Relaxed structures from a DFT study of Ag on Mo's site at the ⟨100⟩ edge dislocation in Mo (Im-3m)

They can include metastable forms and reference structures, such as a clean host or a free molecule. Learned potentials proposed many of the starting structures, and made any amorphous part.

The defect in the dipole's cell (AgMo587), relaxed in PBEsol with the first 380 atoms held:
588
Lattice="33.1361 0 0 0.0801 30.9729 2.2131 0 0 8.8525" pbc="T T T"
Mo 2.434 0.115 2.214
Mo 15.677 0.063 2.215
Mo 5.752 0.269 2.214
Mo 12.323 0.321 2.215
Mo 9.05 0.395 2.215
Mo 23.997 1.814 2.214
Mo 20.755 1.873 2.214
Mo 27.247 1.895 2.215
Mo 30.522 2.029 2.214
Mo 17.471 2.063 2.214
Mo 0.67 2.172 2.214
Mo 3.99 2.324 2.214
Mo 14.122 2.3 2.215
Mo 7.349 2.524 2.214
Mo 10.694 2.629 2.215
Mo 22.416 4.029 2.215
Mo 25.617 4.036 2.215
Mo 19.206 4.133 2.215
Mo 28.83 4.128 2.214
Mo 15.973 4.303 2.215
Mo 32.056 4.253 2.214
Mo 2.166 4.386 2.214
Mo 5.458 4.538 2.214
Mo 12.685 4.525 2.216
Mo 8.857 4.796 2.215
Mo 24.039 6.228 2.215
Mo 20.884 6.273 2.215
Mo 27.196 6.273 2.215
Mo 17.724 6.394 2.215
Mo 30.359 6.372 2.214
Mo 0.39 6.494 2.215
Mo 3.573 6.622 2.215
Mo 11.289 6.626 2.218
Mo 14.548 6.554 2.215
Mo 6.757 6.777 2.215
Mo 19.416 8.543 2.215
Mo 22.511 8.459 2.215
Mo 25.614 8.457 2.215
Mo 28.721 8.528 2.214
Mo 31.82 8.642 2.214
Mo 16.344 8.687 2.215
Mo 1.76 8.773 2.214
Mo 13.34 8.846 2.216
Mo 4.787 8.926 2.214
Mo 7.712 9.121 2.216
Mo 10.466 9.086 2.216
Mo 21.018 10.728 2.215
Mo 24.078 10.677 2.214
Mo 27.144 10.715 2.214
Mo 30.202 10.817 2.214
Mo 17.98 10.856 2.215
Mo 0.104 10.951 2.214
Mo 14.979 11.032 2.215
Mo 3.113 11.105 2.214
Mo 12.019 11.245 2.215
Mo 6.087 11.284 2.215
Mo 9.059 11.44 2.216
Mo 31.664 13.139 2.214
Mo 1.531 13.295 2.214
Mo 13.554 13.409 2.215
Mo 4.524 13.46 2.214
Mo 7.526 13.598 2.215
Mo 10.556 13.59 2.215
Mo 33.128 15.487 2.214
Mo 2.993 15.645 2.214
Mo 6.005 15.781 2.215
Mo 9.036 15.83 2.215
Mo 12.066 15.757 2.214
Mo 1.456 17.835 2.215
Mo 4.477 17.969 2.215
Mo 10.555 18.044 2.214
Mo 7.514 18.054 2.215
Mo 2.918 20.157 2.215
Mo 5.977 20.26 2.215
Mo 9.043 20.297 2.214
Mo 1.3 22.333 2.214
Mo 4.4 22.446 2.214
Mo 7.506 22.517 2.214
Mo 10.61 22.515 2.213
Mo 2.761 24.602 2.214
Mo 5.925 24.702 2.214
Mo 9.081 24.747 2.214
Mo 1.064 26.721 2.214
Mo 4.29 26.847 2.214
Mo 7.504 26.938 2.214
Mo 10.705 26.945 2.214
Mo 32.45 28.802 2.214
Mo 2.599 28.945 2.214
Mo 5.874 29.08 2.214
Mo 12.366 29.101 2.214
Mo 9.124 29.161 2.214
Mo 30.687 30.859 2.214
Mo 0.778 0.038 4.427
Mo 4.091 0.192 4.427
Mo 13.983 0.196 4.428
Mo 7.407 0.346 4.428
Mo 10.68 0.395 4.428
Mo 22.375 1.824 4.427
Mo 25.617 1.842 4.427
Mo 19.115 1.961 4.427
Mo 28.881 1.958 4.428
Mo 32.161 2.1 4.427
Mo 2.322 2.247 4.427
Mo 15.801 2.174 4.428
Mo 5.661 2.414 4.427
Mo 12.339 2.514 4.428
Mo 9 2.595 4.428
Mo 24.013 4.018 4.428
Mo 20.811 4.069 4.428
Mo 27.222 4.077 4.428
Mo 17.583 4.215 4.428
Mo 30.44 4.188 4.428
Mo 0.538 4.319 4.428
Mo 14.342 4.405 4.428
Mo 3.791 4.456 4.427
Mo 7.144 4.661 4.428
Mo 10.455 4.899 4.429
Mo 22.459 6.238 4.428
Mo 25.615 6.241 4.428
Mo 19.301 6.326 4.428
Mo 28.774 6.317 4.427
Mo 31.938 6.432 4.428
Mo 16.128 6.475 4.428
Mo 1.97 6.557 4.427
Mo 12.932 6.615 4.43
Mo 5.148 6.69 4.428
Mo 8.415 6.878 4.427
Mo 24.06 8.447 4.428
Mo 20.96 8.493 4.428
Mo 27.167 8.486 4.428
Mo 17.872 8.609 4.428
Mo 30.271 8.582 4.427
Mo 0.225 8.705 4.427
Mo 3.281 8.844 4.428
Mo 14.824 8.769 4.429
Mo 11.86 8.926 4.429
Mo 6.259 9.002 4.428
Mo 9.098 9.301 4.43
Mo 22.546 10.692 4.428
Mo 25.611 10.685 4.427
Mo 19.496 10.786 4.428
Mo 28.675 10.76 4.427
Mo 16.474 10.94 4.428
Mo 31.725 10.88 4.427
Mo 1.613 11.026 4.427
Mo 13.495 11.123 4.428
Mo 4.602 11.191 4.428
Mo 7.555 11.398 4.428
Mo 10.557 11.389 4.429
Mo 30.156 13.068 4.427
Mo 0.031 13.216 4.427
Mo 15.046 13.31 4.428
Mo 3.028 13.378 4.427
Mo 6.022 13.54 4.428
Mo 12.062 13.508 4.428
Mo 9.043 13.622 4.428
Mo 31.628 15.407 4.428
Mo 1.492 15.567 4.427
Mo 4.498 15.715 4.428
Mo 13.567 15.676 4.427
Mo 7.518 15.821 4.428
Mo 10.553 15.811 4.428
Mo 33.089 17.759 4.428
Mo 2.965 17.906 4.428
Mo 5.994 18.022 4.428
Mo 12.071 18.002 4.427
Mo 9.035 18.062 4.428
Mo 1.396 20.094 4.428
Mo 4.446 20.214 4.428
Mo 7.51 20.289 4.427
Mo 10.575 20.283 4.427
Mo 2.85 22.392 4.428
Mo 5.954 22.488 4.427
Mo 9.06 22.527 4.427
Mo 1.182 24.542 4.427
Mo 4.346 24.657 4.427
Mo 7.506 24.734 4.427
Mo 10.661 24.736 4.427
Mo 32.583 26.655 4.427
Mo 2.68 26.786 4.427
Mo 5.898 26.898 4.427
Mo 12.31 26.905 4.427
Mo 9.107 26.956 4.427
Mo 0.96 28.874 4.427
Mo 4.24 29.016 4.427
Mo 14.005 29.014 4.428
Mo 7.503 29.132 4.427
Mo 10.745 29.151 4.428
Mo 29.029 30.782 4.428
Mo 32.342 30.936 4.427
Mo 2.434 0.115 6.641
Mo 15.677 0.063 6.641
Mo 5.753 0.269 6.64
Mo 12.323 0.321 6.641
Mo 9.05 0.395 6.641
Mo 23.997 1.814 6.641
Mo 20.755 1.873 6.64
Mo 27.247 1.895 6.641
Mo 30.522 2.029 6.641
Mo 17.471 2.063 6.641
Mo 0.67 2.172 6.641
Mo 3.99 2.324 6.64
Mo 14.122 2.3 6.641
Mo 7.349 2.524 6.641
Mo 10.694 2.629 6.641
Mo 22.416 4.029 6.641
Mo 25.617 4.036 6.641
Mo 19.206 4.133 6.641
Mo 28.83 4.128 6.641
Mo 15.973 4.303 6.641
Mo 32.056 4.253 6.641
Mo 2.166 4.386 6.641
Mo 5.458 4.538 6.64
Mo 12.685 4.525 6.642
Mo 8.857 4.797 6.641
Mo 24.039 6.228 6.641
Mo 20.884 6.273 6.641
Mo 27.196 6.273 6.641
Mo 17.724 6.394 6.641
Mo 30.359 6.372 6.64
Mo 0.39 6.494 6.641
Mo 3.573 6.622 6.641
Mo 11.289 6.626 6.643
Mo 14.548 6.554 6.642
Mo 6.757 6.777 6.641
Mo 19.416 8.543 6.641
Mo 22.511 8.459 6.641
Mo 25.614 8.457 6.641
Mo 28.721 8.528 6.641
Mo 31.82 8.642 6.64
Mo 16.344 8.687 6.642
Mo 1.76 8.773 6.64
Mo 13.34 8.846 6.643
Mo 4.787 8.926 6.641
Mo 7.712 9.121 6.642
Mo 10.466 9.086 6.643
Mo 21.018 10.728 6.641
Mo 24.078 10.677 6.641
Mo 27.144 10.715 6.64
Mo 30.202 10.817 6.64
Mo 17.98 10.856 6.641
Mo 0.104 10.951 6.64
Mo 14.979 11.032 6.641
Mo 3.113 11.105 6.64
Mo 12.019 11.245 6.641
Mo 6.087 11.284 6.641
Mo 9.059 11.44 6.642
Mo 31.664 13.139 6.64
Mo 1.531 13.295 6.64
Mo 13.554 13.409 6.641
Mo 4.524 13.46 6.64
Mo 7.526 13.598 6.641
Mo 10.556 13.59 6.641
Mo 33.128 15.487 6.64
Mo 2.993 15.645 6.641
Mo 6.005 15.781 6.641
Mo 9.036 15.83 6.641
Mo 12.066 15.757 6.641
Mo 1.456 17.835 6.641
Mo 4.477 17.969 6.641
Mo 10.555 18.044 6.64
Mo 7.514 18.054 6.641
Mo 2.918 20.157 6.641
Mo 5.977 20.26 6.641
Mo 9.043 20.297 6.64
Mo 1.3 22.333 6.641
Mo 4.4 22.446 6.641
Mo 7.506 22.517 6.64
Mo 10.61 22.515 6.64
Mo 2.761 24.602 6.641
Mo 5.925 24.702 6.64
Mo 9.081 24.747 6.64
Mo 1.064 26.721 6.64
Mo 4.29 26.847 6.64
Mo 7.504 26.938 6.64
Mo 10.705 26.945 6.64
Mo 32.45 28.802 6.641
Mo 2.599 28.945 6.64
Mo 5.874 29.08 6.64
Mo 12.366 29.101 6.641
Mo 9.124 29.161 6.64
Mo 30.687 30.859 6.641
Mo 0.778 0.038 8.854
Mo 4.091 0.192 8.854
Mo 13.983 0.196 8.854
Mo 7.407 0.346 8.854
Mo 10.68 0.395 8.855
Mo 22.375 1.824 8.854
Mo 25.617 1.842 8.854
Mo 19.115 1.961 8.854
Mo 28.881 1.958 8.855
Mo 32.161 2.1 8.854
Mo 2.322 2.247 8.854
Mo 15.801 2.174 8.855
Mo 5.661 2.414 8.854
Mo 12.339 2.514 8.855
Mo 9 2.595 8.855
Mo 24.013 4.018 8.855
Mo 20.811 4.069 8.854
Mo 27.222 4.077 8.854
Mo 17.583 4.215 8.854
Mo 30.44 4.188 8.854
Mo 0.538 4.319 8.854
Mo 14.341 4.405 8.855
Mo 3.791 4.456 8.854
Mo 7.144 4.661 8.855
Mo 10.456 4.897 8.856
Mo 22.459 6.238 8.855
Mo 25.615 6.241 8.855
Mo 19.301 6.326 8.855
Mo 28.774 6.317 8.854
Mo 31.938 6.432 8.855
Mo 16.128 6.475 8.855
Mo 1.97 6.557 8.854
Mo 12.932 6.615 8.857
Mo 5.148 6.69 8.855
Mo 8.415 6.878 8.854
Mo 24.06 8.447 8.855
Mo 20.96 8.493 8.855
Mo 27.167 8.486 8.854
Mo 17.872 8.609 8.855
Mo 30.271 8.582 8.854
Mo 0.225 8.705 8.854
Mo 3.281 8.844 8.854
Mo 14.824 8.769 8.856
Mo 11.86 8.926 8.856
Mo 6.259 9.002 8.855
Mo 9.098 9.301 8.856
Mo 22.546 10.692 8.854
Mo 25.611 10.685 8.854
Mo 19.496 10.786 8.855
Mo 28.675 10.76 8.854
Mo 16.474 10.94 8.855
Mo 31.725 10.88 8.854
Mo 1.613 11.026 8.854
Mo 13.495 11.123 8.855
Mo 4.602 11.192 8.854
Mo 7.555 11.398 8.854
Mo 10.557 11.389 8.855
Mo 30.156 13.068 8.854
Mo 0.031 13.216 8.854
Mo 15.046 13.31 8.855
Mo 3.028 13.378 8.854
Mo 6.022 13.54 8.855
Mo 12.062 13.508 8.855
Mo 9.043 13.622 8.855
Mo 31.628 15.407 8.854
Mo 1.492 15.567 8.854
Mo 4.498 15.715 8.855
Mo 13.567 15.676 8.854
Mo 7.518 15.821 8.855
Mo 10.553 15.811 8.854
Mo 33.089 17.759 8.855
Mo 2.965 17.906 8.854
Mo 5.994 18.022 8.855
Mo 12.071 18.002 8.854
Mo 9.035 18.062 8.854
Mo 1.396 20.094 8.855
Mo 4.446 20.214 8.854
Mo 7.51 20.289 8.854
Mo 10.575 20.283 8.854
Mo 2.85 22.392 8.854
Mo 5.954 22.488 8.854
Mo 9.06 22.527 8.854
Mo 1.182 24.542 8.854
Mo 4.346 24.657 8.854
Mo 7.506 24.734 8.854
Mo 10.661 24.736 8.853
Mo 32.583 26.655 8.854
Mo 2.68 26.786 8.854
Mo 5.898 26.898 8.854
Mo 12.31 26.905 8.854
Mo 9.107 26.956 8.854
Mo 0.96 28.874 8.854
Mo 4.24 29.016 8.854
Mo 14.005 29.014 8.854
Mo 7.503 29.132 8.854
Mo 10.745 29.151 8.854
Mo 29.029 30.782 8.854
Mo 32.342 30.936 8.854
Mo 22.566 12.93 2.214
Mo 25.607 12.921 2.214
Mo 19.539 13.039 2.215
Mo 28.644 13.007 2.214
Mo 16.539 13.214 2.215
Mo 24.086 15.142 2.214
Mo 21.055 15.216 2.214
Mo 27.116 15.193 2.214
Mo 30.128 15.331 2.214
Mo 18.054 15.389 2.215
Mo 15.064 15.583 2.214
Mo 22.568 17.373 2.214
Mo 25.588 17.382 2.214
Mo 28.591 17.515 2.215
Mo 19.574 17.573 2.214
Mo 31.586 17.68 2.215
Mo 16.588 17.764 2.214
Mo 13.584 17.937 2.214
Mo 24.039 19.55 2.213
Mo 21.122 19.729 2.214
Mo 27.014 19.703 2.213
Mo 29.998 19.87 2.215
Mo 18.16 19.952 2.214
Mo 33.013 20.022 2.215
Mo 15.15 20.12 2.214
Mo 12.106 20.245 2.214
Mo 25.34 21.862 2.213
Mo 28.309 22.044 2.215
Mo 19.863 22.146 2.212
Ag 22.656 22.158 2.213
Mo 31.354 22.198 2.215
Mo 16.808 22.283 2.213
Mo 13.713 22.429 2.214
Mo 26.369 24.187 2.214
Mo 29.551 24.346 2.214
Mo 18.578 24.419 2.214
Mo 32.73 24.478 2.214
Mo 15.4 24.574 2.214
Mo 21.894 24.62 2.212
Mo 12.237 24.699 2.214
Mo 24.391 26.188 2.214
Mo 27.683 26.43 2.215
Mo 20.363 26.511 2.212
Mo 30.96 26.585 2.214
Mo 17.135 26.669 2.214
Mo 13.912 26.837 2.214
Mo 22.445 28.332 2.214
Mo 25.796 28.46 2.214
Mo 18.939 28.699 2.214
Mo 29.139 28.65 2.215
Mo 15.637 28.911 2.214
Mo 20.799 30.646 2.214
Mo 24.071 30.575 2.214
Mo 27.374 30.709 2.214
Mo 17.434 30.915 2.214
Mo 24.087 12.911 4.427
Mo 21.049 12.972 4.427
Mo 27.127 12.953 4.428
Mo 18.036 13.118 4.429
Mo 22.569 15.159 4.428
Mo 25.605 15.155 4.424
Mo 19.552 15.297 4.424
Mo 28.623 15.26 4.427
Mo 16.56 15.49 4.428
Mo 24.08 17.348 4.427
Mo 27.095 17.44 4.423
Mo 21.061 17.458 4.427
Mo 30.09 17.597 4.427
Mo 18.081 17.67 4.424
Mo 15.088 17.856 4.426
Mo 22.562 19.56 4.431
Mo 25.555 19.585 4.43
Mo 28.512 19.784 4.424
Mo 19.634 19.851 4.427
Mo 31.505 19.948 4.427
Mo 16.653 20.036 4.423
Mo 13.628 20.188 4.427
Mo 23.996 21.666 4.446
Mo 26.84 21.973 4.418
Mo 29.835 22.126 4.426
Mo 18.31 22.209 4.419
Mo 32.894 22.267 4.427
Mo 15.254 22.363 4.425
Mo 12.162 22.479 4.426
Mo 24.728 24.09 4.444
Mo 27.981 24.276 4.427
Mo 20.207 24.377 4.423
Mo 31.153 24.413 4.429
Mo 16.991 24.495 4.423
Mo 13.82 24.645 4.428
Mo 22.69 26.065 4.395
Mo 25.998 26.311 4.434
Mo 29.335 26.514 4.428
Mo 18.754 26.57 4.436
Mo 15.529 26.756 4.428
Mo 24.134 28.381 4.425
Mo 20.781 28.454 4.422
Mo 27.47 28.561 4.428
Mo 30.802 28.727 4.427
Mo 17.303 28.804 4.432
Mo 22.44 30.576 4.425
Mo 25.716 30.629 4.429
Mo 19.137 30.779 4.431
Mo 21.259 22.031 4.503
Mo 22.567 12.927 6.641
Mo 25.608 12.921 6.64
Mo 19.54 13.039 6.641
Mo 28.645 13.005 6.64
Mo 16.539 13.212 6.641
Mo 24.086 15.141 6.64
Mo 21.055 15.214 6.64
Mo 27.116 15.196 6.64
Mo 30.127 15.331 6.641
Mo 18.054 15.391 6.641
Mo 15.066 15.583 6.64
Mo 22.567 17.381 6.64
Mo 25.595 17.376 6.64
Mo 28.593 17.517 6.641
Mo 19.566 17.56 6.64
Mo 31.587 17.68 6.641
Mo 16.583 17.764 6.64
Mo 13.582 17.935 6.64
Mo 24.063 19.531 6.64
Mo 21.096 19.713 6.64
Mo 27.03 19.691 6.64
Mo 18.145 19.943 6.64
Mo 30.004 19.868 6.641
Mo 33.015 20.022 6.641
Mo 15.144 20.117 6.64
Mo 12.104 20.245 6.64
Mo 22.653 21.851 6.639
Mo 25.419 21.851 6.64
Mo 28.337 22.044 6.641
Mo 19.758 22.13 6.639
Mo 31.36 22.197 6.641
Mo 16.772 22.285 6.639
Mo 13.707 22.429 6.64
Mo 26.372 24.193 6.64
Mo 29.552 24.346 6.64
Mo 18.577 24.422 6.639
Mo 21.85 24.354 6.638
Mo 32.731 24.478 6.64
Mo 15.399 24.576 6.64
Mo 12.237 24.7 6.64
Mo 24.27 26.18 6.64
Mo 27.675 26.435 6.641
Mo 20.453 26.457 6.639
Mo 30.961 26.586 6.641
Mo 17.141 26.668 6.64
Mo 13.912 26.839 6.64
Mo 22.433 28.342 6.64
Mo 25.777 28.451 6.641
Mo 29.137 28.649 6.641
Mo 18.993 28.673 6.64
Mo 15.645 28.91 6.641
Mo 20.8 30.648 6.64
Mo 24.07 30.578 6.64
Mo 27.37 30.705 6.641
Mo 17.443 30.912 6.64
Mo 22.562 19.56 8.848
Mo 23.994 21.668 8.832
Mo 21.257 22.03 8.775
Mo 24.729 24.09 8.838
Mo 25.998 26.311 8.847
Mo 18.753 26.57 8.844
Mo 17.303 28.803 8.848
Mo 24.087 12.911 8.854
Mo 21.049 12.972 8.854
Mo 27.127 12.953 8.852
Mo 18.036 13.118 8.853
Mo 22.569 15.159 8.853
Mo 25.605 15.154 8.856
Mo 19.552 15.297 8.857
Mo 28.623 15.26 8.853
Mo 16.56 15.489 8.853
Mo 24.08 17.348 8.853
Mo 27.095 17.44 8.857
Mo 21.061 17.458 8.853
Mo 30.09 17.597 8.855
Mo 18.08 17.67 8.857
Mo 15.088 17.856 8.855
Mo 25.555 19.585 8.85
Mo 28.512 19.784 8.857
Mo 19.634 19.85 8.853
Mo 31.505 19.948 8.855
Mo 16.653 20.035 8.857
Mo 13.628 20.188 8.853
Mo 26.839 21.973 8.861
Mo 29.835 22.127 8.855
Mo 18.309 22.21 8.86
Mo 32.894 22.267 8.855
Mo 15.254 22.362 8.855
Mo 12.162 22.479 8.854
Mo 27.981 24.277 8.853
Mo 20.207 24.377 8.854
Mo 31.153 24.413 8.853
Mo 16.992 24.495 8.857
Mo 13.82 24.645 8.852
Mo 22.69 26.066 8.884
Mo 29.335 26.514 8.854
Mo 15.529 26.756 8.853
Mo 24.135 28.381 8.855
Mo 20.781 28.454 8.857
Mo 27.47 28.561 8.854
Mo 30.802 28.727 8.855
Mo 22.44 30.576 8.855
Mo 25.716 30.629 8.852
Mo 19.138 30.779 8.85
